Relaxed structures: Cmcm TaB(111) on Ia-3 Gd2O3(110)

4 cells of TaB(111) on 1 of Gd2O3(110), with [1-10] along [1-1-1]; the film is strained by +4.4% and −4.4% in the plane and +0.0% along its normal. The learned potential PET-MAD placed the film on the substrate, for up to three pairs of terminations. DFT then relaxed up to 6 Å on each side of the interface, with the rest of the substrate held and the rest of the film rigid, and the same atoms of each slab alone.

The interface (48 B, 40 Gd, 60 O and 48 Ta atoms), relaxed in r2SCAN+rVV10:
196
Lattice="9.281 0 0 -3.0936 8.7502 0 0 0 44.8" pbc="T T F"
O 5.227 0.868 7.096
O 5.501 8.121 7.136
Gd 1.771 5.185 7.168
O 3.972 5.198 7.214
O -0.416 5.6 7.326
Gd 4.447 2.975 7.363
O 2.098 3.131 7.44
Gd -1.784 7.336 7.367
Gd 7.387 1.198 7.519
O 6.569 3.303 7.502
Gd 4.451 6.703 8.715
O -0.764 8.646 8.695
O 2.084 6.516 8.837
O -0.491 2.303 8.988
Gd -1.507 4.33 8.952
Gd 1.518 8.736 9.016
O 6.686 6.398 9.123
Gd 1.705 2.024 9.296
O 6.862 0.111 9.361
O 4.056 2.179 9.363
O 4.108 5.671 10.737
Gd -1.333 7.495 10.718
O 6.68 3.291 10.759
O -0.475 5.331 10.848
Gd 7.919 1.392 10.925
Gd 1.743 5.739 10.934
O 2.074 3.516 10.996
O 0.865 0.794 11.097
O 0.834 7.917 11.081
Gd 4.456 3.443 11.155
O 3.95 8.743 12.445
Gd 7.54 4.512 12.527
O -2.355 6.801 12.54
O 3.833 1.873 12.67
Gd 1.547 2.188 12.764
Gd 4.641 6.563 12.764
O -0.739 2.502 12.859
O 2.355 6.324 12.989
Gd 1.741 8.613 13.002
O 5.331 4.383 13.084
Gd 7.928 0.957 14.421
O 2.238 3.554 14.493
O -0.856 5.189 14.506
O 1.01 0.875 14.587
Gd 4.447 3.007 14.659
Gd -1.741 7.382 14.659
O 0.489 7.807 14.731
O 5.699 1.107 14.825
O 5.177 7.485 14.812
Gd 1.353 5.606 14.896
O 5.448 4.3 16.234
O 8.271 2.14 16.328
Gd 1.353 2.325 16.316
O 2.605 6.7 16.459
Gd 4.641 0 16.553
O 3.582 2.05 16.648
Gd -1.547 4.375 16.553
Gd 4.835 6.426 16.791
O -2.083 6.61 16.778
O 0.739 4.45 16.873
Gd 4.835 3.144 18.21
O 1.01 1.265 18.295
O 0.489 7.643 18.282
O 5.699 0.943 18.376
Gd 7.928 1.368 18.448
Gd 1.741 5.743 18.448
O 5.177 7.875 18.52
O 7.043 3.562 18.601
O 3.95 5.196 18.614
Gd -1.741 7.794 18.685
Gd 4.435 0.145 20.073
O 3.848 2.417 20.089
O 0.875 4.36 20.057
O 6.875 6.237 20.27
Gd 4.605 6.622 20.345
Gd 1.562 2.141 20.364
O 2.304 6.87 20.477
O 8.567 1.932 20.628
Gd -1.326 4.234 20.574
O -0.887 8.717 20.593
O 5.52 0.89 21.914
Gd 1.728 5.294 22.004
Gd 4.631 3.086 22.124
O 4.059 5.273 22.118
O 5.234 7.906 22.151
O 2.254 3.143 22.331
Gd -1.838 7.391 22.272
O 6.85 3.449 22.396
O -0.48 5.559 22.37
Gd 7.655 1.24 22.689
O 2.426 0.124 23.347
Gd 1.507 8.677 23.748
Gd 4.275 6.634 23.905
Gd -1.372 4.489 24.099
O 1.832 6.464 24.139
Gd 2.164 2.042 24.215
O 4.526 2.206 24.19
O -0.169 2.356 24.164
O 6.496 6.291 24.211
O 3.642 8.708 24.433
Ta 0.084 2.232 26.24
Ta 5.021 2.312 26.186
B 4.686 4.622 26.237
Ta 1.302 6.541 26.171
B 5.948 8.695 26.207
B 4.055 0.204 26.279
B 0.167 4.562 26.317
Ta 6.082 6.471 26.262
Ta 3.496 8.399 26.62
B 3.736 6.032 26.828
B 2.954 1.609 26.919
Ta 2.524 3.949 26.88
B -0.873 5.987 26.903
Ta -1.206 8.32 26.867
B 7.34 1.762 27.045
Ta 7.161 4 27.004
B 3.804 2.487 28.328
B -0.016 6.845 28.346
B 4.576 6.889 28.29
B -0.873 2.482 28.39
Ta 4.187 0.125 28.533
Ta 8.785 0.129 28.502
Ta 4.885 4.528 28.543
Ta 0.28 4.485 28.578
Ta 1.623 1.85 28.979
Ta 6.233 1.867 29.019
Ta 2.407 6.246 28.968
Ta 7.058 6.251 29.013
B 3.499 8.259 29.146
B 2.708 3.89 29.2
B -1.114 8.257 29.198
B 7.357 3.903 29.258
B 2.846 0.386 30.525
B 7.473 0.384 30.519
B 3.6 4.768 30.529
B -1.036 4.768 30.556
Ta -0.706 2.4 30.745
Ta 3.933 2.413 30.729
Ta 0.088 6.779 30.74
Ta 4.714 6.789 30.719
Ta 1.423 4.124 31.193
Ta 6.064 4.124 31.193
Ta -2.444 8.499 31.193
Ta 2.197 8.499 31.193
B 1.755 1.769 31.387
B 6.395 1.769 31.387
B -2.113 6.144 31.387
B 2.528 6.144 31.387
B 2.639 2.655 32.727
B 7.28 2.655 32.727
B -1.228 7.03 32.727
B 3.413 7.03 32.727
Ta 2.973 0.3 32.921
Ta 7.613 0.3 32.921
Ta -0.895 4.675 32.921
Ta 3.746 4.675 32.921
Ta 0.454 2.013 33.378
Ta 5.094 2.013 33.378
Ta 1.227 6.388 33.378
Ta 5.868 6.388 33.378
B 1.558 4.034 33.571
B 6.198 4.034 33.571
B -2.309 8.409 33.571
B 2.331 8.409 33.571
B 1.667 0.537 34.924
B 6.308 0.537 34.924
B 2.44 4.912 34.924
B 7.081 4.912 34.924
Ta 2.769 2.56 35.123
Ta 7.41 2.56 35.123
Ta -1.098 6.936 35.123
Ta 3.543 6.936 35.123
Ta 0.244 4.288 35.544
Ta 4.884 4.288 35.544
Ta 1.017 8.663 35.544
Ta 5.658 8.663 35.544
B 0.578 1.934 35.771
B 5.218 1.934 35.771
B 1.351 6.309 35.771
B 5.992 6.309 35.771
B 1.454 2.815 37.232
B 6.095 2.815 37.232
B -2.413 7.19 37.232
B 2.228 7.19 37.232
Ta 1.804 0.453 37.266
Ta 6.444 0.453 37.266
Ta 2.578 4.828 37.266
Ta 7.218 4.828 37.266
Ta -0.7 2.158 37.72
Ta 3.941 2.158 37.72
Ta 0.074 6.533 37.72
Ta 4.714 6.533 37.72
B 0.326 4.219 37.866
B 4.967 4.219 37.866
B 1.099 8.594 37.866
B 5.74 8.594 37.866

The strained slab of Cmcm TaB(111) alone (48 B and 48 Ta atoms), relaxed in r2SCAN+rVV10:
96
Lattice="9.281 0 0 -3.0936 8.7502 0 0 0 25.6" pbc="T T F"
B 4.015 0.214 6.993
B 8.656 0.214 6.993
B 0.148 4.589 6.993
B 4.789 4.589 6.993
Ta 0.413 2.275 7.124
Ta 5.054 2.275 7.124
Ta 1.187 6.65 7.124
Ta 5.827 6.65 7.124
B 2.904 1.611 7.577
B 7.545 1.611 7.577
Ta 2.566 3.962 7.611
Ta 7.207 3.962 7.611
B -0.963 5.986 7.577
B 3.678 5.986 7.577
Ta -1.301 8.337 7.611
Ta 3.34 8.337 7.611
B -0.844 2.494 9.095
B 3.796 2.494 9.095
B -0.071 6.869 9.095
B 4.57 6.869 9.095
Ta 4.123 0.139 9.312
Ta 8.764 0.139 9.312
Ta 0.256 4.514 9.312
Ta 4.896 4.514 9.312
Ta 1.607 1.871 9.72
Ta 6.248 1.871 9.72
Ta 2.381 6.246 9.72
Ta 7.021 6.246 9.72
B 2.708 3.885 9.94
B 7.349 3.885 9.94
B -1.159 8.261 9.94
B 3.482 8.261 9.94
B 2.816 0.393 11.285
B 7.457 0.393 11.285
B -1.051 4.768 11.285
B 3.59 4.768 11.285
Ta -0.714 2.411 11.479
Ta 3.927 2.411 11.479
Ta 0.06 6.786 11.479
Ta 4.7 6.786 11.479
Ta 1.409 4.122 11.937
Ta 6.05 4.122 11.937
Ta -2.458 8.497 11.937
Ta 2.183 8.497 11.937
B 1.74 1.767 12.13
B 6.381 1.767 12.13
B -2.127 6.142 12.13
B 2.514 6.142 12.13
B 2.625 2.653 13.471
B 7.266 2.653 13.471
B -1.242 7.028 13.471
B 3.399 7.028 13.471
Ta 2.958 0.297 13.665
Ta 7.599 0.297 13.665
Ta -0.909 4.673 13.665
Ta 3.732 4.673 13.665
Ta 0.439 2.01 14.122
Ta 5.08 2.01 14.122
Ta 1.213 6.385 14.122
Ta 5.853 6.385 14.122
B 1.544 4.031 14.315
B 6.184 4.031 14.315
B -2.323 8.406 14.315
B 2.317 8.406 14.315
B 1.653 0.535 15.668
B 6.293 0.535 15.668
B 2.426 4.91 15.668
B 7.067 4.91 15.668
Ta 2.755 2.558 15.867
Ta 7.396 2.558 15.867
Ta -1.112 6.933 15.867
Ta 3.529 6.933 15.867
Ta 0.23 4.285 16.288
Ta 4.87 4.285 16.288
Ta 1.003 8.66 16.288
Ta 5.644 8.66 16.288
B 0.564 1.932 16.515
B 5.204 1.932 16.515
B 1.337 6.307 16.515
B 5.978 6.307 16.515
Ta 1.79 0.451 18.009
Ta 6.43 0.451 18.009
B 1.44 2.812 17.976
B 6.081 2.812 17.976
Ta 2.563 4.826 18.009
Ta 7.204 4.826 18.009
B -2.427 7.187 17.976
B 2.214 7.187 17.976
Ta -0.714 2.156 18.463
Ta 3.927 2.156 18.463
Ta 0.06 6.531 18.463
Ta 4.7 6.531 18.463
B 0.312 4.217 18.61
B 4.953 4.217 18.61
B 1.085 8.592 18.61
B 5.726 8.592 18.61

The interface (48 B, 40 Gd, 60 O and 48 Ta atoms), relaxed in r2SCAN+rVV10:
196
Lattice="9.281 0 0 -3.0936 8.7502 0 0 0 44.8" pbc="T T F"
O 0.876 4.303 6.943
O 3.855 2.333 7.009
Gd 4.344 0.209 7.142
O 6.716 5.975 7.174
O 2.48 7.079 7.222
Gd 1.564 2.264 7.317
Gd 4.66 6.597 7.332
O 2.286 0.023 7.543
O -0.645 2.017 7.514
Gd -1.237 4.229 7.479
Gd 1.751 5.41 8.636
O 5.312 7.934 8.85
O 5.322 0.85 8.925
O 4.087 5.288 8.913
Gd -1.749 7.345 8.926
Gd 4.469 3.035 9.018
O 6.683 3.417 9.148
Gd 7.563 1.28 9.248
O 2.132 3.162 9.217
O -0.466 5.474 9.161
O 2.097 6.539 10.641
O -0.739 8.64 10.561
Gd 4.433 6.73 10.686
O -0.471 2.337 10.818
Gd 4.632 0 10.911
Gd -1.538 4.38 10.9
O 6.663 6.421 10.96
Gd 1.75 2.035 11.126
O 4.095 2.215 11.135
O 6.93 0.077 11.218
Gd -1.353 7.519 12.5
O 6.676 3.268 12.571
O 4.104 5.64 12.584
Gd 7.928 1.368 12.737
O -0.489 5.319 12.666
Gd 1.741 5.743 12.737
O 2.084 3.5 12.809
O 0.856 0.821 12.903
O 0.856 7.937 12.891
Gd 4.447 3.418 12.975
O 3.95 8.743 14.312
Gd 7.54 4.512 14.394
O -2.355 6.801 14.407
O 3.833 1.873 14.537
Gd 1.547 2.188 14.632
Gd 4.641 6.563 14.632
O -0.739 2.502 14.726
O 2.355 6.324 14.857
Gd 1.741 8.613 14.869
O 5.331 4.383 14.951
Gd 7.928 0.957 16.289
O 2.238 3.554 16.36
O -0.856 5.189 16.373
O 1.01 0.875 16.455
Gd 4.447 3.007 16.526
Gd -1.741 7.382 16.526
O 0.489 7.807 16.598
O 5.699 1.107 16.692
O 5.177 7.485 16.68
Gd 1.353 5.606 16.764
O 5.448 4.3 18.101
O 8.271 2.14 18.196
Gd 1.353 2.325 18.183
O 2.605 6.7 18.326
Gd 4.641 0 18.421
Gd -1.547 4.375 18.421
O 3.582 2.05 18.515
O -2.083 6.61 18.646
O 0.739 4.45 18.74
Gd 4.835 6.426 18.658
Gd 4.821 3.167 20.063
O 0.481 7.586 20.112
O 5.711 0.946 20.171
O 0.995 1.245 20.168
Gd 7.907 1.375 20.321
Gd 1.801 5.721 20.309
O 3.993 5.239 20.449
O 5.215 7.891 20.411
O 7.066 3.634 20.532
Gd -1.746 7.784 20.558
O 3.702 2.342 21.79
Gd 4.443 0.061 21.896
O 0.869 4.377 22.029
Gd 1.542 2.124 22.211
O 2.415 6.853 22.249
O 7.002 6.356 22.313
Gd 4.67 6.708 22.348
O 8.546 2.059 22.413
O 2.224 0.006 22.531
Gd -1.367 4.31 22.451
O 5.707 1.029 23.344
O 4.158 4.946 23.459
Gd 2.038 5.218 23.764
Gd 4.541 2.857 23.86
Gd 7.532 1.455 24.249
Gd -1.603 7.538 24.189
O 5.246 8.056 24.248
O 6.682 3.657 24.278
O 2.313 2.546 24.383
O 0.332 6.432 24.477
Ta 2.448 1.874 26.294
Ta 6.465 3.965 26.344
Ta 4.956 8.153 26.34
B 4.831 2.305 26.425
Ta 0.827 6.213 26.435
B 3.186 6.648 26.394
B 0.982 0.13 26.462
B -0.551 4.389 26.48
B 6.521 1.718 27.002
Ta 3.409 4.367 27.047
B -0.453 8.322 27.047
Ta 1.879 8.738 26.995
Ta -0.427 2.135 27.075
B 1.083 3.934 27.06
B 4.957 6.03 27.054
Ta -2.003 6.526 27.137
B 3.172 0.658 28.492
B 7.034 2.832 28.489
B 1.612 5.025 28.514
B 5.459 7.215 28.52
Ta 0.828 0.179 28.728
Ta 4.694 2.377 28.692
Ta -0.725 4.553 28.745
Ta 3.134 6.75 28.7
Ta 7.16 0.566 29.136
Ta 1.75 2.763 29.155
Ta 5.613 4.946 29.158
Ta 0.204 7.145 29.167
B 4.833 0.099 29.343
B -0.581 2.278 29.376
B 3.281 4.472 29.364
B -2.124 6.66 29.407
B 5.368 1.219 30.685
B -0.044 3.402 30.706
B 3.815 5.599 30.694
B -1.59 7.783 30.714
Ta 3.036 0.755 30.897
Ta 6.899 2.932 30.895
Ta 1.487 5.126 30.904
Ta 5.351 7.311 30.901
Ta 0.073 1.136 31.358
Ta 3.94 3.323 31.358
Ta -1.474 5.511 31.358
Ta 2.394 7.699 31.358
B 7.024 0.663 31.552
B 1.61 2.85 31.552
B 5.477 5.038 31.552
B 0.063 7.226 31.552
B 7.564 1.792 32.893
B 2.15 3.98 32.893
B 6.017 6.168 32.893
B 0.603 8.355 32.893
Ta 5.232 1.321 33.087
Ta -0.182 3.509 33.087
Ta 3.685 5.697 33.087
Ta -1.729 7.884 33.087
Ta 2.273 1.705 33.544
Ta 6.14 3.893 33.544
Ta 0.726 6.08 33.544
Ta 4.593 8.268 33.544
B -0.057 1.232 33.737
B 3.81 3.42 33.737
B -1.604 5.607 33.737
B 2.263 7.795 33.737
B 5.891 0.17 35.09
B 0.477 2.357 35.09
B 4.344 4.545 35.09
B -1.07 6.732 35.09
Ta 7.431 1.884 35.288
Ta 2.017 4.071 35.288
Ta 5.884 6.259 35.288
Ta 0.47 8.446 35.288
Ta 0.62 0.078 35.71
Ta 4.487 2.266 35.71
Ta -0.926 4.453 35.71
Ta 2.941 6.641 35.71
B 2.157 1.796 35.937
B 6.024 3.984 35.937
B 0.61 6.171 35.937
B 4.477 8.359 35.937
Ta 5.766 0.271 37.431
B 8.109 0.728 37.397
Ta 0.352 2.459 37.431
B 2.695 2.916 37.397
Ta 4.219 4.646 37.431
B 6.562 5.104 37.397
Ta -1.195 6.834 37.431
B 1.149 7.291 37.397
Ta 2.794 0.666 37.885
Ta 6.661 2.854 37.885
Ta 1.247 5.042 37.885
Ta 5.114 7.229 37.885
B 0.528 0.133 38.032
B 4.396 2.32 38.032
B -1.018 4.508 38.032
B 2.849 6.696 38.032
